Relaxed surfaces of LiIn2I3 (Pnma)

Miller indices refer to the conventional cell with roughly a = 13.5 Å, b = 4.6 Å, c = 14.4 Å. A slab's termination, or an adsorbate's site, needn't be the most stable one. Unless it was free, the lattice is the bulk crystal's, which may come from another functional.

A (312) slab (72 I, 48 In and 24 Li atoms), relaxed in r2SCAN with the first 36 atoms held:
144
Lattice="17.1551 0 0 -7.5683 17.9293 0 0 0 33.5839" pbc="T T F"
I -1.579 13.558 14.352
I 2.213 17.029 14.587
In -5.569 17.811 14.59
I 12.896 2.027 14.714
In 9.316 2.785 14.664
Li 9.139 10.585 15.089
Li 5.493 2.233 15.538
I 1.736 10.79 15.913
In 5.317 10.033 15.964
In -4.522 12.936 16.037
I 4.851 13.718 16.04
I 8.26 8.276 16.335
I 8.643 17.189 16.275
In 11.853 7.396 16.501
Li -0.7 11.991 16.456
In -0.509 16.406 16.463
I -2.465 9.923 16.737
I 3.057 2.596 16.805
I 14.575 5.45 16.847
I 9.052 12.777 16.779
Li 12.809 3.382 17.128
In 0.257 7.977 17.083
In 5.05 16.897 17.121
I 3.85 7.098 17.249
I -4.102 16.114 17.309
I 7.259 1.656 17.544
In -0.523 2.437 17.547
In 6.793 5.34 17.62
I 10.374 4.583 17.671
Li 6.617 13.141 18.046
Li 2.97 4.789 18.495
In 2.794 12.589 18.92
I -0.787 13.346 18.87
In 10.11 15.492 18.994
I 2.328 16.274 18.997
I 13.689 1.816 19.232
I 12.106 6.114 7.145
In -5.207 17.384 7.736
I -2.635 15.593 7.912
I 3.049 13.105 7.976
In 12.404 9.011 8.163
I 4.281 17.241 8.439
I 3.309 8.492 8.505
Li -4.411 13.771 8.645
In 5.957 14.62 8.691
I 10.266 14.785 8.741
In -0.337 12.962 8.857
Li 13.611 5.493 9.202
Li 2.847 15.257 9.645
In 10.155 5.003 10.029
I 6.855 5.722 10.08
I 9.845 8.638 10.099
In 0.788 7.588 10.233
In 4.183 11.03 10.262
Li 4.382 6.859 10.388
I -3.348 12.075 10.427
I 13.502 3.186 10.523
In -0.23 2.219 10.621
I -3.11 7.715 10.728
I 2.537 0.224 10.861
I 2.564 4.839 10.853
I 0.438 15.395 10.921
Li 10.284 16.122 11.156
In 5.665 3.021 11.308
In 10.249 11.803 11.318
I 8.925 2.01 11.368
I 1.021 10.993 11.382
In 12.016 0.253 11.54
I 4.669 14.505 11.684
In -3.018 15.3 11.694
I 7.889 17.366 11.69
Li 11.645 8.04 12.068
Li 0.477 17.651 12.581
In 7.781 7.553 12.836
I 4.245 8.263 12.904
I 7.424 11.209 13.058
In -1.992 10.343 13.185
I 10.74 5.742 13.314
I -5.998 14.606 13.331
In 14.233 4.796 13.41
Li 1.835 9.436 13.526
In 2.045 13.86 13.572
I 5.592 0.066 13.835
I -0.057 2.849 13.759
I 0.036 7.401 13.766
I 11.609 10.204 13.827
Li 15.315 0.787 14.113
In 2.766 5.452 14.12
In 7.536 14.344 14.143
I 6.318 4.516 14.235
I 5.791 10.858 19.348
In 4.574 1.029 19.441
In 9.344 9.922 19.464
Li -3.205 14.586 19.47
I 6.518 15.307 19.749
I 0.5 5.169 19.757
I 12.074 7.972 19.818
I -4.988 12.524 19.825
In 10.065 1.513 20.012
Li 10.274 5.938 20.058
In -2.124 10.577 20.174
I 0.953 0.768 20.252
I 1.37 9.632 20.27
In 14.101 5.031 20.398
I 4.686 4.165 20.525
I 7.864 7.111 20.68
In 4.329 7.821 20.748
Li 4.064 15.652 21.003
Li 0.464 7.333 21.515
In 15.127 0.073 21.89
I 7.44 0.869 21.9
I -3.348 15.937 21.893
In 0.094 15.12 22.044
I 11.088 4.381 22.202
I 3.184 13.364 22.216
In 1.861 3.571 22.266
In 6.445 12.352 22.275
Li -5.743 17.181 22.427
I 9.546 10.535 22.731
I 9.573 15.149 22.723
I 4.104 17.908 22.663
I -1.935 7.659 22.855
In -4.815 13.154 22.963
I -1.392 12.188 23.061
I 15.457 3.299 23.157
Li 7.728 8.514 23.196
In 7.927 4.343 23.322
In 11.322 7.785 23.351
I 2.265 6.736 23.485
I 5.255 9.651 23.504
In 1.954 10.37 23.555
Li 9.263 0.116 23.939
Li -1.501 9.881 24.382
In 12.446 2.411 24.727
I 1.843 0.588 24.843
In 6.152 0.753 24.893
Li -0.635 1.602 24.939
I 8.8 6.881 25.079
I 0.26 16.062 25.145
In -0.294 6.362 25.421
I 9.06 2.269 25.607
I 7.177 17.709 25.672
In 9.749 15.919 25.848
I 0.003 9.26 26.439

A (212) slab (48 I, 32 In and 16 Li atoms), relaxed in r2SCAN with the first 52 atoms held:
96
Lattice="16.4482 0 0 5.2624 16.3281 0 0 0 30.4695" pbc="T T F"
I 2.675 0.797 11.443
In 5.896 8.168 11.479
In 7.26 13.568 12.218
I 5.219 4.611 12.254
Li 11.418 13.874 12.417
I 17.327 5.579 12.593
I 3.18 9.252 13.141
Li 19.642 15.079 13.058
I 12.938 1.071 13.173
In 10.918 10.019 13.171
I 13.53 12.269 13.204
In 15.484 15.415 13.201
In 16.511 2.081 13.292
I 9.103 6.842 13.265
In 5.2 1.524 13.792
I 17.87 13.091 13.818
I 8.773 2.534 13.91
In 11.489 4.519 13.882
I 13.443 7.664 13.879
In 16.055 9.914 13.912
I 7.345 10.681 13.943
Li 7.331 4.854 14.025
I 9.646 14.354 14.49
Li 15.555 6.059 14.666
I 5.306 15.322 14.829
In 3.265 6.365 14.865
I 2.588 2.808 15.641
In 4.629 11.766 15.605
Li 8.787 12.072 15.803
I 14.696 3.777 15.979
Li 17.011 13.277 16.444
I 16.997 7.45 16.527
In 8.287 8.216 16.558
I 10.899 10.467 16.59
In 12.853 13.612 16.588
I 15.569 15.597 16.559
In 13.88 0.278 16.678
I 6.472 5.039 16.651
I 15.239 11.289 17.205
In 7.831 16.05 17.178
I 6.141 0.731 17.296
In 8.858 2.716 17.268
I 10.812 5.861 17.266
In 13.424 8.112 17.298
I 4.714 8.878 17.329
Li 4.7 3.051 17.411
I 7.015 12.551 17.877
Li 12.924 4.256 18.053
I 19.123 13.52 18.215
In 17.082 4.562 18.251
I 16.405 1.006 19.027
In 18.446 9.963 18.991
I 12.509 14.067 7.187
In 10.054 15.161 8.748
I 7.73 6.457 9.101
Li 13.91 15.168 9.111
I 3.475 7.365 9.331
I 15.596 2.9 9.788
In 13.373 11.725 9.801
In 12.971 1.084 9.911
Li 0.435 0.607 10.008
In 2.684 4.335 10.026
I 11.754 8.751 10.027
I 16.2 14.104 9.968
In 8.073 3.651 10.356
I 20.494 14.869 10.442
I 11.383 4.382 10.566
Li 9.957 6.772 10.554
I 16.045 9.553 10.564
I 9.951 12.471 10.56
In 14.025 6.648 10.676
In 18.426 11.828 10.657
I 12.227 16.137 11.027
Li 18.168 7.922 11.258
Li 6.173 10.209 19.212
I 12.114 1.993 19.443
In 5.916 6.303 19.812
In 10.317 11.482 19.794
I 14.391 5.66 19.91
I 8.297 8.577 19.905
Li 14.385 11.359 19.916
I 12.959 13.749 19.904
I 3.848 3.262 20.027
In 16.269 14.48 20.113
I 12.587 9.38 20.443
In 5.209 13.796 20.444
Li 2.196 1.195 20.462
I 8.142 4.027 20.501
In 6.109 0.719 20.558
In 10.969 6.406 20.668
I 8.746 15.23 20.681
I 4.419 10.766 21.138
Li 10.432 2.962 21.359
I 16.611 11.673 21.369
In 14.288 2.97 21.721
I 11.833 4.063 23.282

A (111) slab (36 I, 24 In and 12 Li atoms), relaxed in r2SCAN with the first 28 atoms held:
72
Lattice="14.3397 0 0 1.509 15.07 0 0 0 26.3736" pbc="T T F"
In 12.002 9.044 10.787
In 2.669 11.584 10.786
In 1.858 6.055 11.379
In 6.865 8.596 11.378
In 13.28 1.306 11.453
I 9.761 6.636 11.819
I 5.405 12.994 12.198
Li 12.183 5.392 12.308
I 9.936 0.017 12.432
Li 13.099 12.911 12.36
I 5.537 5.371 12.489
I 1.836 2.685 12.913
In 8.274 3.412 12.872
I 3.521 9.118 12.91
I 13.837 7.237 13.464
In 9.084 12.942 13.501
I 15.521 13.669 13.461
I 5.913 1.268 13.942
I 11.821 10.984 13.885
Li 4.259 3.444 14.013
Li 5.174 10.963 14.066
I 11.952 3.36 14.175
I 7.597 9.719 14.555
In 4.078 15.049 14.92
In 10.493 7.759 14.995
In 1.16 10.299 14.995
In 14.689 4.771 15.587
In 5.356 7.311 15.587
In 3.836 7.345 7.297
In 8.102 9.792 7.399
In 14.548 2.527 7.468
I 11.252 7.951 7.626
I 11.621 1.27 7.916
I 7.169 14.29 8.232
I 7.088 6.754 8.34
Li 13.58 6.931 8.357
Li 14.561 14.175 8.522
I 3.361 4.411 8.613
I 5.106 10.333 8.705
In 9.914 5.122 8.767
I 1.185 0.026 9.139
I 1.312 8.414 9.061
In 10.502 14.519 9.278
I 13.338 12.153 9.734
I 7.578 2.636 9.795
Li 5.799 4.728 9.79
I 13.421 4.67 9.898
Li 6.682 12.263 9.874
I 9.125 10.874 10.256
In 4.465 1.193 10.41
In 11.384 0.092 15.963
I 8.233 5.481 16.117
Li 10.675 4.092 16.5
I 3.937 11.685 16.476
I 4.02 4.202 16.64
Li 11.559 11.626 16.584
I 9.779 13.718 16.578
In 6.856 1.836 17.096
I 0.324 1.259 17.234
I 1.706 7.94 17.313
In 7.443 11.233 17.607
I 12.252 6.022 17.669
I 13.997 11.944 17.761
Li 2.797 2.179 17.851
Li 3.778 9.424 18.017
I 10.27 9.6 18.034
I 10.188 2.065 18.141
I 4.227 0.015 18.458
I 6.106 8.404 18.747
In 2.81 13.828 18.906
In 9.256 6.563 18.975
In 13.522 9.01 19.076

A (111) slab (60 I, 40 In and 20 Li atoms), relaxed in r2SCAN with the first 28 atoms held:
120
Lattice="14.3397 0 0 1.509 15.07 0 0 0 34.7905" pbc="T T F"
In 10.493 7.759 14.995
In 1.16 10.299 14.995
In 14.689 4.771 15.587
In 5.356 7.311 15.587
In 11.771 0.021 15.662
I 8.252 5.351 16.027
I 3.896 11.71 16.407
Li 10.674 4.107 16.516
Li 11.59 11.626 16.569
I 9.936 13.802 16.64
I 4.028 4.086 16.697
I 0.327 1.401 17.121
In 6.765 2.128 17.081
I 2.012 7.833 17.118
I 12.328 5.952 17.672
In 7.575 11.658 17.71
I 14.012 12.385 17.669
I 10.312 9.699 18.093
Li 2.75 2.159 18.222
I 5.913 15.053 18.15
Li 3.665 9.678 18.274
I 10.443 2.076 18.384
I 6.088 8.434 18.763
In 2.569 13.764 19.129
In 8.984 6.474 19.204
In 13.99 9.015 19.203
In 13.18 3.486 19.796
In 3.847 6.026 19.795
In 3.864 7.326 7.292
In 8.196 9.745 7.435
In 14.522 2.561 7.492
I 11.308 7.98 7.638
I 11.599 1.303 7.9
I 7.151 14.313 8.223
I 7.118 6.729 8.308
Li 13.604 6.933 8.466
Li 14.55 14.256 8.607
I 3.401 4.391 8.656
In 9.972 5.07 8.731
I 5.123 10.322 8.674
I 1.387 8.371 9.121
I 1.187 0.08 9.189
In 10.476 14.576 9.225
I 13.341 12.144 9.69
I 7.637 2.631 9.791
Li 5.864 4.713 9.783
I 13.483 4.641 9.944
Li 6.669 12.273 9.857
I 9.085 10.866 10.322
In 4.474 1.204 10.405
In 2.707 11.538 10.689
In 11.968 9.152 10.763
In 2.037 5.979 11.431
In 6.744 8.537 11.39
In 13.363 1.32 11.629
I 9.786 6.509 11.728
I 5.374 13.013 12.176
Li 12.225 5.391 12.346
Li 13.078 12.894 12.301
I 9.916 0.01 12.411
I 5.555 5.325 12.494
I 1.792 2.688 12.947
In 8.316 3.352 12.942
I 3.513 9.147 12.882
I 15.515 13.649 13.425
I 13.825 7.242 13.491
In 9.073 12.966 13.537
I 11.803 10.992 13.883
I 5.899 1.214 13.963
Li 4.252 3.393 13.993
Li 5.179 10.989 14.056
I 11.95 3.351 14.185
I 7.589 9.718 14.559
In 4.094 15.067 14.854
In 11.754 13.788 19.936
I 6.751 4.067 20.231
I 2.39 10.434 20.605
Li 9.16 2.796 20.735
Li 10.088 10.392 20.798
I 8.441 12.571 20.827
I 2.537 2.793 20.907
In 5.267 0.819 21.253
I 14.855 6.543 21.299
I 13.164 0.136 21.365
In 6.024 10.433 21.848
I 12.548 11.097 21.844
I 10.827 4.638 21.909
I 8.785 8.46 22.296
Li 2.115 8.394 22.444
I 4.424 13.775 22.38
Li 1.261 0.891 22.489
I 8.966 0.772 22.614
I 4.554 7.277 23.062
In 15.316 12.465 23.162
In 7.596 5.248 23.4
In 12.303 7.806 23.359
In 2.371 4.633 24.028
In 11.632 2.247 24.102
In 9.866 12.581 24.386
I 5.254 2.919 24.469
I 15.197 9.144 24.846
Li 7.671 1.513 24.933
Li 8.476 9.072 25.007
I 6.702 11.154 24.999
I 0.998 1.641 25.101
I 13.153 13.705 25.601
In 5.373 14.279 25.566
I 12.953 5.414 25.669
I 9.217 3.463 26.116
In 4.368 8.716 26.059
I 10.938 9.394 26.135
Li 15.639 14.599 26.183
Li 0.735 6.852 26.325
I 7.222 7.056 26.483
I 8.697 14.542 26.568
I 2.741 12.482 26.89
I 3.031 5.805 27.152
In 14.157 11.224 27.299
In 6.144 4.04 27.355
In 10.476 6.459 27.499

A (311) slab (48 I, 32 In and 16 Li atoms), relaxed in r2SCAN with the first 50 atoms held:
96
Lattice="15.1453 0 0 -4.2863 18.9833 0 0 0 29.6792" pbc="T T F"
In 7.506 15.64 11.468
In 1.924 16.132 11.885
I 10.679 2.604 11.983
Li 0.994 11.829 12.258
Li 8.566 11.707 12.377
In 7.337 3.992 12.535
In -2.622 13.429 12.478
I 3.106 1.935 12.638
I 4.718 6.234 12.577
I 7.151 0.284 12.66
In 1.362 7.74 13.008
I -1.007 10.128 13.02
I 9.433 18.339 13.116
I -1.431 16.531 13.4
I 13.294 5.758 13.496
In 10.926 8.147 13.508
I 7.57 9.652 13.939
I 9.182 13.952 13.878
I 5.137 15.602 13.856
In -0.235 2.457 14.038
In 4.95 11.894 13.981
Li 3.722 4.179 14.139
Li 11.294 4.058 14.258
I 1.609 13.282 14.533
In 6.077 18.737 14.631
In 4.782 0.246 15.048
I 9.25 5.701 15.146
Li -0.435 14.926 15.421
Li 7.137 14.804 15.54
In 11.094 16.526 15.642
In 5.909 7.089 15.698
I 3.289 9.331 15.74
I 5.722 3.382 15.823
I 1.677 5.032 15.801
In -0.067 10.837 16.171
I -2.435 13.225 16.183
I 12.29 2.452 16.28
I 1.426 0.645 16.563
I 11.866 8.855 16.66
In 9.497 11.244 16.671
I 7.753 17.049 17.041
I 3.708 18.699 17.019
I 6.141 12.749 17.102
In 3.522 14.991 17.145
In 13.481 5.554 17.201
Li 2.293 7.276 17.302
Li 9.865 7.155 17.421
I 0.181 16.379 17.697
In 8.935 2.851 17.794
In 3.353 3.343 18.212
I -3.291 18.571 7.233
In 13.946 1.828 7.364
I 7.665 9.476 7.646
In -1.428 15.53 8.169
In 8.686 12.305 8.325
Li 9.912 17.133 8.312
I 7.706 18.581 8.771
I 6.529 2.996 9.43
In 8.032 0.335 9.503
Li 9.378 8.727 9.498
I 0.492 17.918 9.468
I 10.951 15.287 9.954
I -0.37 2.598 10.344
I -0.001 13.639 10.372
In 12.152 5.058 10.513
I 10.547 10.911 10.625
I 6.506 12.558 10.726
Li 5.087 1.267 10.935
I 9.166 6.458 10.894
In 6.046 8.912 10.932
In -2.965 18.535 10.899
Li 12.714 0.947 11.074
I 3.022 10.114 11.508
I 7.837 8.869 18.171
Li -1.855 18.036 18.605
In 4.813 10.071 18.747
Li 5.772 17.717 18.744
In 13.824 0.448 18.78
I 1.693 12.525 18.785
I 4.353 6.425 18.953
I 0.312 8.072 19.054
In -1.293 13.925 19.167
I 10.86 5.344 19.307
I 11.229 16.386 19.335
I -0.092 3.696 19.725
I 10.367 1.065 20.211
Li 1.481 10.256 20.181
I 4.33 15.987 20.25
In 2.827 18.648 20.176
I 3.153 0.403 20.908
Li 0.947 1.85 21.367
In 2.173 6.678 21.354
In 12.287 3.454 21.51
I 3.194 9.507 22.033
In -3.087 17.155 22.315
I 14.15 0.412 22.446

A (311) slab (72 I, 48 In and 24 Li atoms), relaxed in r2SCAN with the first 50 atoms held:
144
Lattice="15.1453 0 0 -4.2863 18.9833 0 0 0 36.0056" pbc="T T F"
In 6.077 18.737 14.631
In 4.782 0.246 15.048
I 9.25 5.701 15.146
Li -0.435 14.926 15.421
Li 7.137 14.804 15.54
In 11.094 16.526 15.642
In 5.909 7.089 15.698
I 3.289 9.331 15.74
I 5.722 3.382 15.823
I 1.677 5.032 15.801
In -0.067 10.837 16.171
I -2.435 13.225 16.183
I 12.29 2.452 16.28
I 1.426 0.645 16.563
I 11.866 8.855 16.66
In 9.497 11.244 16.671
I 7.753 17.049 17.041
I 3.708 18.699 17.019
I 6.141 12.749 17.102
In 3.522 14.991 17.145
In 13.481 5.554 17.201
Li 2.293 7.276 17.302
Li 9.865 7.155 17.421
I 0.181 16.379 17.697
In 8.935 2.851 17.794
In 3.353 3.343 18.212
I 7.821 8.798 18.309
Li -1.864 18.023 18.584
Li 5.709 17.901 18.703
In 13.952 0.64 18.805
In 4.48 10.187 18.861
I 1.86 12.428 18.903
I 4.293 6.479 18.987
I 0.248 8.129 18.964
In -1.495 13.934 19.334
I 11.281 16.322 19.346
I 10.862 5.549 19.443
I -0.002 3.742 19.726
I 10.437 11.952 19.823
In 8.068 14.341 19.835
I 10.611 1.162 20.204
I 6.566 2.813 20.182
I 4.713 15.847 20.265
In 2.093 18.088 20.308
In 12.052 8.651 20.364
Li 0.864 10.373 20.466
Li 8.437 10.252 20.584
I 3.038 0.493 20.86
In 7.506 5.948 20.957
In 1.924 6.44 21.375
I -3.258 18.5 7.153
In 13.971 1.763 7.298
I 7.841 9.502 7.558
In -1.441 15.598 8.012
In 8.795 12.347 8.301
Li 9.987 17.067 8.314
I 7.778 18.508 8.714
Li 9.565 8.717 9.375
I 6.481 3.016 9.474
I 0.31 17.879 9.507
In 8.376 0.581 9.794
I 11.099 15.268 9.949
I -0.014 13.464 10.245
I -0.36 2.59 10.267
In 12.204 4.947 10.341
I 10.639 10.896 10.611
I 6.579 12.509 10.658
In 6.232 8.929 10.815
I 9.215 6.527 10.862
In -2.87 18.495 10.87
Li 12.779 0.883 11.007
Li 5.09 1.216 10.978
I 3.16 10.2 11.448
In 7.726 15.617 11.556
I 10.647 2.499 11.808
In 1.568 15.896 11.852
Li 1.029 11.765 12.156
Li 8.608 11.707 12.314
In 7.353 4.067 12.461
In -2.454 13.147 12.472
I 4.781 6.252 12.598
I 7.111 0.282 12.714
I 3.085 1.961 12.686
In 1.732 7.865 13.099
I -0.931 10.095 13.065
I 9.444 18.324 13.095
I 13.211 5.664 13.274
In 10.85 8.153 13.44
I -1.316 16.526 13.379
In 4.925 11.957 13.822
I 5.225 15.65 13.771
I 7.538 9.671 13.857
I 9.212 13.936 13.877
In -0.219 2.444 14.034
Li 3.744 4.215 14.131
Li 11.232 3.999 14.192
I 1.605 13.307 14.476
I 6.396 11.87 21.53
Li 1.056 2.196 21.814
Li 8.544 1.979 21.874
In 12.506 3.75 21.971
I -1.21 11.242 22.128
I 0.464 15.506 22.148
I 2.776 9.527 22.235
In 3.077 13.221 22.184
I 9.318 8.651 22.626
In -2.849 17.025 22.565
I 14.222 0.53 22.731
I -1.442 6.854 22.91
I 8.933 15.082 22.941
In 6.269 17.312 22.907
I 9.203 4.233 23.319
I 5.177 5.912 23.292
I 3.221 18.925 23.408
In 4.935 2.127 23.545
In 10.456 12.031 23.534
Li -0.607 13.471 23.692
Li 6.972 13.413 23.849
I 1.641 3.695 24.198
In 6.434 9.282 24.153
In 0.275 9.56 24.45
I 4.841 14.977 24.558
Li 7.198 4.978 25.028
Li -0.491 5.311 24.999
In 10.872 6.683 25.135
I -1.213 18.651 25.143
In 1.77 16.249 25.191
I 1.423 12.669 25.347
I -2.637 14.282 25.394
In 0.084 1.247 25.664
I 12.648 3.604 25.738
I 8.015 11.713 25.761
I 12.048 9.91 26.057
In 3.912 5.613 26.212
I 5.807 3.178 26.531
I 7.692 7.299 26.498
Li -1.563 16.461 26.631
I 0.224 6.67 27.291
Li 13.16 8.111 27.692
In -0.793 12.83 27.704
In 9.442 9.58 27.994
I 0.161 15.675 28.448
In 13.462 4.432 28.708
I 11.259 6.677 28.853

A (312) slab (48 I, 32 In and 16 Li atoms), relaxed in r2SCAN with the first 58 atoms held:
96
Lattice="17.1551 0 0 -7.5683 17.9293 0 0 0 30.6271" pbc="T T F"
I 0.944 11.002 11.395
In -3.046 15.255 11.633
In 11.839 0.229 11.707
I 7.851 17.401 11.757
Li 11.662 8.029 12.132
Li 0.447 17.606 12.581
In 7.839 7.477 13.007
I 4.259 8.235 12.957
In -2 10.381 13.08
I 7.373 11.162 13.084
I -5.989 14.633 13.318
I 10.783 5.72 13.378
In 14.376 4.84 13.544
Li 1.823 9.435 13.5
In 2.014 13.85 13.506
I 5.58 0.041 13.848
I 0.057 7.368 13.78
I 11.575 10.221 13.822
I -0.057 2.894 13.89
In 2.779 5.421 14.126
Li 15.332 0.826 14.171
In 7.573 14.341 14.165
I 6.372 4.542 14.293
I -1.579 13.558 14.352
I 2.213 17.029 14.587
In -5.569 17.811 14.59
I 12.896 2.027 14.714
In 9.316 2.785 14.664
Li 9.139 10.585 15.089
Li 5.493 2.233 15.538
I 1.736 10.79 15.913
In 5.317 10.033 15.964
In -4.522 12.936 16.037
I 4.851 13.718 16.04
I 8.26 8.276 16.335
I 8.643 17.189 16.275
In 11.853 7.396 16.501
Li -0.7 11.991 16.456
In -0.509 16.406 16.463
I -2.465 9.923 16.737
I 3.057 2.596 16.805
I 14.575 5.45 16.847
I 9.052 12.777 16.779
Li 12.809 3.382 17.128
In 0.257 7.977 17.083
In 5.05 16.897 17.121
I 3.85 7.098 17.249
I -4.102 16.114 17.309
I 7.259 1.656 17.544
In -0.523 2.437 17.547
In 6.793 5.34 17.62
I 10.374 4.583 17.671
Li 6.617 13.141 18.046
Li 2.97 4.789 18.495
In 2.794 12.589 18.92
I -0.787 13.346 18.87
In 10.11 15.492 18.994
I 13.689 1.816 19.232
I 12.159 5.942 7.306
In -5.286 17.418 7.782
I -2.709 15.687 8.022
In 12.431 8.91 8.249
Li -4.467 13.811 8.628
I 10.219 14.808 8.782
In -0.352 12.85 9.147
Li 13.786 5.453 9.307
In 10.379 4.766 10.13
I 9.852 8.581 10.134
I -3.365 12.062 10.364
I 13.25 3.1 10.506
In -0.324 2.152 10.752
I -3.08 7.685 10.806
I 2.429 0.319 10.921
I 0.531 15.35 10.995
Li 10.254 16.144 11.176
I 9.122 1.856 11.321
In 10.092 11.721 11.304
In 4.541 1.096 19.323
I 5.51 10.961 19.306
Li -3.19 14.603 19.451
I 6.533 15.397 19.632
I -4.952 12.498 19.706
I 0.558 5.132 19.821
In -2.199 10.666 19.875
I 1.382 9.718 20.121
I 0.842 0.755 20.263
I 4.78 4.237 20.493
In 4.254 8.051 20.497
Li 0.847 7.365 21.32
In 7.416 17.897 21.48
I -3.155 15.939 21.845
Li -5.624 16.936 21.999
In 2.201 3.908 22.378
I 9.773 15.06 22.605
In -4.805 13.329 22.845
I 2.473 6.876 23.321

A (203) slab (36 I, 24 In and 12 Li atoms), relaxed in r2SCAN with the first 44 atoms held:
72
Lattice="4.6518 0 0 0 49.8684 0 0 0 30.2408" pbc="T T F"
I 1.163 29.815 11.326
Li 3.489 5.314 11.672
In 1.163 47.904 11.925
I 3.489 8.009 12.299
I 1.163 4.054 12.493
In 3.489 11.516 12.644
I 1.163 23.051 12.83
Li 3.489 29.459 12.786
I 3.489 35.571 12.867
In 3.489 16.688 13.016
In 1.163 33.18 13.304
I 1.163 14.298 13.453
Li 1.163 20.409 13.534
I 3.489 26.818 13.491
In 1.163 38.352 13.677
I 3.489 45.814 13.828
I 1.163 41.86 14.022
In 3.489 1.965 14.395
Li 1.163 44.554 14.648
In 1.163 7.037 15.011
I 3.489 20.053 14.995
I 3.489 30.944 15.121
I 1.163 49.393 15.12
I 1.163 10.415 15.246
In 3.489 23.432 15.23
Li 3.489 35.782 15.593
In 1.163 28.504 15.846
I 3.489 38.477 16.219
I 1.163 34.523 16.413
In 3.489 41.985 16.564
I 1.163 3.651 16.75
Li 3.489 10.059 16.707
I 3.489 16.171 16.787
In 3.489 47.157 16.937
In 1.163 13.78 17.224
I 3.489 7.418 17.411
I 1.163 44.766 17.374
Li 1.163 1.009 17.455
In 1.163 18.952 17.597
I 3.489 26.414 17.748
I 1.163 22.46 17.942
In 3.489 32.433 18.315
Li 1.163 25.154 18.569
I 3.489 0.653 18.915
In 1.163 46.223 7.193
I 1.163 49.364 7.376
Li 3.489 49.036 8.82
I 3.489 5.144 8.961
In 1.163 2.849 9.405
I 3.489 46.301 9.421
In 1.163 8.166 9.885
I 3.489 15.458 10
I 1.163 11.338 10.23
Li 1.163 14.221 10.645
In 3.489 21.299 10.616
I 1.163 19.131 11.127
In 1.163 26.621 11.231
I 3.489 0.487 11.283
In 3.489 3.847 19.009
I 1.163 29.982 18.957
I 3.489 11.337 19.113
In 1.163 9.169 19.625
Li 3.489 16.248 19.596
I 3.489 19.131 20.011
I 1.163 15.01 20.241
In 3.489 22.302 20.356
In 3.489 27.619 20.835
I 1.163 34.036 20.82
I 1.163 25.324 21.28
Li 1.163 31.301 21.421
I 3.489 30.973 22.865
In 3.489 34.114 23.048

A (112) slab (36 I, 24 In and 12 Li atoms), relaxed in r2SCAN with the first 26 atoms held:
72
Lattice="14.3397 0 0 3.0181 16.8876 0 0 0 25.2695" pbc="T T F"
I 10.615 14.182 10.589
I 11.27 9.585 10.926
I 3.345 5.486 11.001
In 8.374 11.592 10.988
In 9.783 6.201 11.143
Li 13.692 8.258 11.089
In 4.178 14.634 11.159
I 7.046 8.193 11.259
I 7.422 3.857 11.644
In 4.078 2.365 12.271
Li 5.768 5.947 12.256
I 13.461 5.825 12.392
I 5.03 11.717 12.601
I 15.346 9.757 12.669
I 6.914 15.648 12.878
In 13.28 2.221 12.999
Li 14.608 15.527 13.014
I 9.936 0.729 13.625
I 13.33 13.281 14.01
In 1.858 6.839 14.11
In 10.593 15.273 14.127
Li 6.683 13.215 14.18
In 12.002 9.881 14.282
I 9.106 11.889 14.344
I 17.03 15.987 14.269
I 9.761 7.292 14.681
I 12.822 11.903 7.226
I 4.852 7.954 7.371
In 9.999 13.657 7.452
In 3.014 0.273 7.646
Li 15.148 10.559 7.582
I 8.609 10.767 7.642
In 11.305 8.956 7.668
I 8.889 6.269 7.975
In 5.841 5.149 8.323
Li 7.288 8.448 8.433
I 14.819 8.051 8.604
I 6.53 14.253 8.768
I 2.579 11.997 8.911
I 5.446 1.169 9.345
In 14.718 4.701 9.53
Li 13.059 0.92 9.624
I 11.559 3.083 9.74
In 3.498 9.16 10.245
I 1.299 1.337 10.299
I 14.82 15.559 10.267
In 9.183 0.874 10.436
Li 8.263 15.566 10.413
In 13.914 12.189 10.526
In 6.462 9.285 14.743
In 8.175 3.712 14.833
Li 12.113 5.907 14.857
I 1.719 3.249 14.97
I 5.555 5.914 15.003
In 2.538 12.313 15.025
I 5.798 1.503 15.529
Li 4.299 3.666 15.646
In 5.657 16.773 15.739
I 11.912 3.418 15.925
I 3.457 9.476 16.359
I 13.846 7.221 16.501
I 5.556 13.423 16.665
Li 13.088 13.026 16.837
In 14.535 16.324 16.946
I 11.487 15.205 17.295
In 14.343 4.313 17.624
I 11.767 10.707 17.628
In 9.071 12.518 17.602
Li 5.228 10.915 17.688
In 10.376 7.817 17.818
I 15.524 13.519 17.898
I 7.554 9.571 18.044
